Relaxed structures: F-43m SiC(100) on P-421m AgYTe2(001)

10 cells of SiC(100) on 2 of AgYTe2(001), with [02-1] along [110]; the film is strained by +3.6% and +3.6% in the plane and −2.6% along its normal. The learned potential PET-MAD placed the film on the substrate, for up to three pairs of terminations. DFT then relaxed up to 6 Å on each side of the interface, with the rest of the substrate held and the rest of the film rigid, and the same atoms of each slab alone.

The strained slab of F-43m SiC(100) alone (90 C and 90 Si atoms), relaxed in r2SCAN+rVV10:
180
Lattice="7.1244 7.1244 0 -7.1244 7.1244 0 0 0 33.6" pbc="T T F"
C -0.133 3.574 7.218
C -4.408 5 7.218
C 5.566 6.424 7.217
C 1.291 7.849 7.218
C -2.983 9.274 7.218
Si 0.34 2.414 8.366
Si -0.777 4.65 8.366
Si -5.053 6.075 8.365
Si 1.765 6.689 8.366
Si 4.922 7.5 8.365
Si -2.51 8.114 8.366
Si 0.647 8.925 8.366
Si -3.627 10.349 8.366
Si 3.19 10.963 8.366
Si -1.085 12.388 8.366
C -0.936 1.401 9.371
C 1.922 2.811 9.371
C -2.353 4.236 9.371
C 0.489 5.676 9.372
C -3.786 7.101 9.371
C 3.346 7.086 9.371
C -0.928 8.511 9.371
C 1.914 9.951 9.371
C -2.36 11.374 9.371
C 0.496 12.785 9.37
Si -1.653 2.814 10.441
Si 1.216 4.249 10.431
Si -3.058 5.674 10.431
Si 4.047 5.664 10.44
Si -0.228 7.089 10.442
Si 6.916 7.098 10.431
Si -4.503 8.514 10.441
Si 2.641 8.524 10.431
Si -1.633 9.948 10.432
Si 1.197 11.364 10.441
C -0.217 3.533 11.496
C -4.491 4.958 11.496
C 2.63 4.956 11.501
C -1.645 6.38 11.502
C 5.483 6.383 11.496
C -5.92 7.805 11.502
C 1.209 7.808 11.497
C -3.067 9.232 11.496
C 4.055 9.23 11.502
C -0.219 10.656 11.502
Si 0.493 2.111 12.561
Si 3.347 3.529 12.561
Si -0.928 4.954 12.561
Si -5.203 6.379 12.561
Si 1.919 6.385 12.561
Si -2.356 7.811 12.561
Si 4.772 7.803 12.561
Si 0.497 9.228 12.561
Si 3.343 10.66 12.561
Si -0.931 12.085 12.561
C -0.929 1.395 13.623
C 1.921 2.82 13.623
C -2.354 4.245 13.623
C 0.496 5.67 13.623
C -3.779 7.095 13.623
C 3.346 7.095 13.623
C -0.929 8.519 13.623
C 1.921 9.944 13.623
C -2.354 11.369 13.623
C 0.496 12.794 13.623
Si -1.642 2.82 14.682
Si 1.208 4.245 14.682
Si -3.066 5.67 14.682
Si 4.058 5.67 14.682
Si -0.217 7.095 14.682
Si 6.908 7.094 14.682
Si -4.491 8.519 14.682
Si 2.633 8.519 14.682
Si -1.642 9.944 14.682
Si 1.208 11.369 14.682
C -0.217 3.532 15.742
C -4.491 4.957 15.742
C 2.633 4.957 15.742
C -1.642 6.382 15.742
C 5.483 6.382 15.742
C -5.916 7.807 15.742
C 1.208 7.807 15.742
C -3.066 9.232 15.742
C 4.058 9.232 15.742
C -0.217 10.657 15.742
Si 0.496 2.107 16.801
Si 3.346 3.532 16.801
Si -0.929 4.957 16.801
Si -5.204 6.382 16.801
Si 1.921 6.382 16.801
Si -2.354 7.807 16.801
Si 4.77 7.807 16.801
Si 0.496 9.232 16.801
Si 3.346 10.657 16.801
Si -0.929 12.082 16.801
C -0.929 1.395 17.861
C 1.921 2.82 17.861
C -2.354 4.245 17.861
C 0.496 5.67 17.861
C -3.779 7.095 17.861
C 3.346 7.095 17.861
C -0.929 8.519 17.861
C 1.921 9.944 17.861
C -2.354 11.369 17.861
C 0.496 12.794 17.861
Si -1.642 2.82 18.92
Si 1.208 4.245 18.92
Si -3.066 5.67 18.92
Si 4.058 5.67 18.92
Si -0.217 7.095 18.92
Si 6.908 7.094 18.92
Si -4.491 8.519 18.92
Si 2.633 8.519 18.92
Si -1.642 9.944 18.92
Si 1.208 11.369 18.92
C -0.217 3.532 19.98
C -4.491 4.957 19.98
C 2.633 4.957 19.98
C -1.642 6.382 19.98
C 5.483 6.382 19.98
C -5.916 7.807 19.98
C 1.208 7.807 19.98
C -3.066 9.232 19.98
C 4.058 9.232 19.98
C -0.217 10.657 19.98
Si 0.495 2.108 21.028
Si 3.342 3.531 21.027
Si -0.933 4.956 21.027
Si -5.207 6.381 21.027
Si 1.92 6.383 21.028
Si -2.354 7.808 21.028
Si 4.767 7.806 21.027
Si 0.492 9.231 21.027
Si 3.345 10.657 21.028
Si -0.93 12.082 21.028
C -0.932 1.394 22.087
C 1.918 2.819 22.103
C -2.357 4.244 22.103
C 0.493 5.668 22.087
C -3.782 7.093 22.087
C 3.343 7.094 22.103
C -0.932 8.518 22.103
C 1.918 9.943 22.087
C -2.357 11.368 22.087
C 0.493 12.793 22.103
Si -1.64 2.802 23.141
Si 1.195 4.258 23.141
Si -3.08 5.683 23.141
Si 4.06 5.651 23.141
Si -0.215 7.076 23.141
Si 6.894 7.108 23.141
Si -4.49 8.501 23.141
Si 2.619 8.533 23.141
Si -1.655 9.958 23.141
Si 1.21 11.351 23.141
C -0.223 3.528 24.209
C -4.497 4.953 24.209
C 2.628 4.954 24.21
C -1.646 6.379 24.21
C 5.477 6.378 24.209
C -5.921 7.804 24.21
C 1.202 7.803 24.209
C -3.072 9.227 24.209
C 4.053 9.228 24.21
C -0.221 10.653 24.21
Si 0.759 2.238 25.215
Si 3.06 3.389 25.212
Si -3.516 3.663 25.215
Si -1.215 4.814 25.212
Si -5.489 6.238 25.212
Si 2.184 6.512 25.215
Si 4.485 7.663 25.212
Si -2.091 7.937 25.215
Si 0.21 9.088 25.212
Si -0.666 12.212 25.215
C 1.908 2.823 26.35
C -2.367 4.248 26.35
C 3.332 7.098 26.35
C -0.942 8.522 26.35
C 0.483 12.797 26.35

The interface (20 Ag, 90 C, 90 Si, 40 Te and 20 Y atoms), relaxed in r2SCAN+rVV10:
260
Lattice="7.1244 7.1244 0 -7.1244 7.1244 0 0 0 56" pbc="T T F"
Te -2.014 5.587 6.662
Te 5.11 5.587 6.662
Te -5.106 8.677 6.663
Te 2.019 8.677 6.663
Y -0.002 3.567 7.522
Y -0.002 10.691 7.522
Ag 0.001 0.004 8.024
Ag -3.565 3.57 8.017
Ag 3.559 3.57 8.017
Ag 0.001 7.128 8.024
Y -3.561 7.126 8.827
Y 3.564 7.126 8.827
Te -1.515 2.054 9.492
Te 1.514 5.077 9.493
Te -1.515 9.178 9.492
Te 1.514 12.202 9.493
Te -2.12 5.682 11.359
Te 5.004 5.682 11.359
Te -5.004 8.566 11.359
Te 2.12 8.566 11.359
Y 0 3.562 11.746
Y 0 10.687 11.746
Ag 0 0 12.683
Ag -3.562 3.562 12.683
Ag 3.562 3.562 12.683
Ag 0 7.124 12.683
Y -3.562 7.124 13.62
Y 3.562 7.124 13.62
Te -1.442 2.12 14.007
Te 1.442 5.004 14.007
Te -1.442 9.245 14.007
Te 1.442 12.129 14.007
Te -2.12 5.682 15.993
Te 5.004 5.682 15.993
Te -5.004 8.566 15.993
Te 2.12 8.566 15.993
Y 0 3.562 16.379
Y 0 10.687 16.379
Ag 0 0 17.317
Ag -3.562 3.562 17.317
Ag 3.562 3.562 17.317
Ag 0 7.124 17.317
Y -3.562 7.124 18.254
Y 3.562 7.124 18.254
Te -1.442 2.12 18.641
Te 1.442 5.004 18.641
Te -1.442 9.245 18.641
Te 1.442 12.129 18.641
Te -2.12 5.682 20.627
Te 5.004 5.682 20.627
Te -5.004 8.566 20.627
Te 2.12 8.566 20.627
Y 0 3.562 21.013
Y 0 10.687 21.013
Ag 0 0 21.951
Ag -3.562 3.562 21.951
Ag 3.562 3.562 21.951
Ag 0 7.124 21.951
Y -3.562 7.124 22.888
Y 3.562 7.124 22.888
Te -1.458 2.129 23.275
Te 1.454 4.998 23.274
Te -1.447 9.243 23.266
Te 1.447 12.129 23.268
Te -1.939 5.725 25.111
Te -5.193 8.531 25.103
Te 4.962 5.671 25.321
Te 2.158 8.574 25.345
Y -0.004 3.565 25.616
Y -0.005 10.686 25.649
Ag -3.74 3.817 26.189
Ag -3.408 10.449 26.186
Ag 0.082 7.261 26.715
Ag -0.104 14.13 26.697
Y -3.567 7.135 27.056
Te -1.516 2.113 27.827
Te 1.478 5.016 27.845
Te -1.553 9.304 27.988
Te 1.526 12.101 27.982
Y 3.523 7.15 28.985
Si 2.181 9.814 29.546
Si -2.24 11.61 29.545
Si -3.601 7.157 29.794
Si -0.779 1.63 30.206
Si 0.708 5.547 30.206
C 2.093 6.457 30.916
C 4.954 7.852 30.914
C 0.69 2.176 31.002
C -0.762 5.006 31.005
C -4.543 6.684 31.238
C -2.654 7.626 31.234
C 1.305 9.64 31.18
C 2.857 10.402 31.18
C -2.924 11.03 31.18
C -1.375 11.801 31.18
Si -0.036 3.59 32.018
Si 2.899 5.077 32.045
Si 5.584 6.431 32.041
Si 1.468 7.883 32.039
Si 4.155 9.232 32.047
Si -4.349 4.983 32.097
Si -1.509 6.351 32.064
Si -5.688 7.96 32.066
Si -2.852 9.321 32.096
Si -0.037 10.719 32.072
C -1.507 2.891 33.088
C 1.43 4.305 33.089
C 7.096 7.132 33.07
C -0.047 7.183 33.065
C -2.881 5.63 33.168
C 4.219 5.794 33.202
C 2.833 8.515 33.203
C -4.314 8.675 33.178
C -1.398 9.913 33.169
C 1.32 11.521 33.176
Si -0.766 1.459 34.155
Si 2.094 2.922 34.22
Si -2.172 4.267 34.224
Si 0.688 5.735 34.157
Si -3.596 7.15 34.188
Si -0.731 8.54 34.218
Si 2.087 10.008 34.202
Si -2.164 11.423 34.2
Si 0.653 12.895 34.22
Si 3.527 7.156 34.271
C 0.659 2.174 35.251
C 3.533 3.603 35.275
C -0.735 5.012 35.252
C 2.086 6.438 35.279
C -5.025 6.46 35.265
C -2.175 7.851 35.267
C 4.966 7.875 35.281
C 0.679 9.285 35.274
C 3.513 10.706 35.276
C -0.758 12.148 35.273
Si -0.038 3.593 36.33
Si -4.313 5.018 36.33
Si 2.812 5.018 36.33
Si -1.463 6.443 36.33
Si 5.661 6.443 36.33
Si -5.738 7.868 36.33
Si 1.387 7.868 36.33
Si -2.888 9.293 36.33
Si 4.236 9.292 36.33
Si -0.038 10.717 36.33
C -1.463 2.881 37.389
C 1.387 4.305 37.389
C -2.888 5.73 37.389
C 4.237 5.73 37.389
C -0.038 7.155 37.389
C 7.086 7.155 37.389
C -4.313 8.58 37.389
C 2.812 8.58 37.389
C -1.463 10.005 37.389
C 1.387 11.43 37.389
Si -0.751 1.456 38.449
Si 2.099 2.881 38.449
Si -2.175 4.305 38.449
Si 0.674 5.73 38.449
Si -3.6 7.155 38.449
Si 3.524 7.155 38.449
Si -0.751 8.58 38.449
Si 2.099 10.005 38.449
Si -2.175 11.43 38.449
Si 0.674 12.855 38.449
C 0.674 2.168 39.508
C 3.524 3.593 39.508
C -0.751 5.018 39.508
C -5.025 6.443 39.508
C 2.099 6.443 39.508
C -2.175 7.868 39.508
C 4.949 7.868 39.508
C 0.674 9.293 39.508
C 3.524 10.717 39.508
C -0.751 12.142 39.508
Si -0.038 3.593 40.568
Si -4.313 5.018 40.568
Si 2.812 5.018 40.568
Si -1.463 6.443 40.568
Si 5.661 6.443 40.568
Si -5.738 7.868 40.568
Si 1.387 7.868 40.568
Si -2.888 9.293 40.568
Si 4.236 9.292 40.568
Si -0.038 10.717 40.568
C -1.463 2.881 41.627
C 1.387 4.305 41.627
C -2.888 5.73 41.627
C 4.237 5.73 41.627
C -0.038 7.155 41.627
C 7.086 7.155 41.627
C -4.313 8.58 41.627
C 2.812 8.58 41.627
C -1.463 10.005 41.627
C 1.387 11.43 41.627
Si -0.751 1.456 42.687
Si 2.099 2.881 42.687
Si -2.175 4.305 42.687
Si 0.674 5.73 42.687
Si -3.6 7.155 42.687
Si 3.524 7.155 42.687
Si -0.751 8.58 42.687
Si 2.099 10.005 42.687
Si -2.175 11.43 42.687
Si 0.674 12.855 42.687
C 0.68 2.156 43.744
C 3.517 3.605 43.743
C -0.758 5.03 43.743
C 2.105 6.43 43.744
C -5.032 6.455 43.743
C -2.17 7.855 43.744
C 4.942 7.88 43.743
C 0.667 9.305 43.743
C 3.53 10.705 43.744
C -0.745 12.13 43.744
Si -0.039 3.593 44.769
Si -4.314 5.018 44.769
Si 2.81 5.019 44.832
Si -1.464 6.444 44.832
Si 5.66 6.443 44.769
Si -5.739 7.869 44.832
Si 1.386 7.868 44.769
Si -2.889 9.293 44.769
Si 4.235 9.294 44.832
Si -0.039 10.719 44.832
C -1.386 2.92 45.872
C 1.306 4.268 45.871
C -2.969 5.692 45.871
C 4.314 5.77 45.872
C 7.006 7.117 45.871
C 0.039 7.195 45.872
C 2.731 8.542 45.871
C -4.236 8.62 45.872
C -1.544 9.967 45.871
C 1.464 11.47 45.872
Si -0.752 1.457 46.953
Si 2.099 2.884 46.952
Si -2.176 4.309 46.952
Si 0.673 5.732 46.953
Si -3.602 7.157 46.953
Si 3.523 7.159 46.952
Si -0.751 8.584 46.952
Si 2.098 10.006 46.953
Si -2.177 11.431 46.953
Si 0.674 12.858 46.952
C 0.963 1.59 47.861
C 3.23 4.181 47.864
C -1.044 5.606 47.864
C 2.388 5.864 47.861
C -5.319 7.031 47.864
C -1.887 7.289 47.861
C 4.655 8.456 47.864
C 0.38 9.88 47.864
C 3.813 10.139 47.861
C -0.462 11.564 47.861
Si 2.823 5.036 49.465
Si -1.452 6.461 49.465
Si -5.726 7.886 49.465
Si 4.248 9.311 49.465
Si -0.027 10.736 49.465
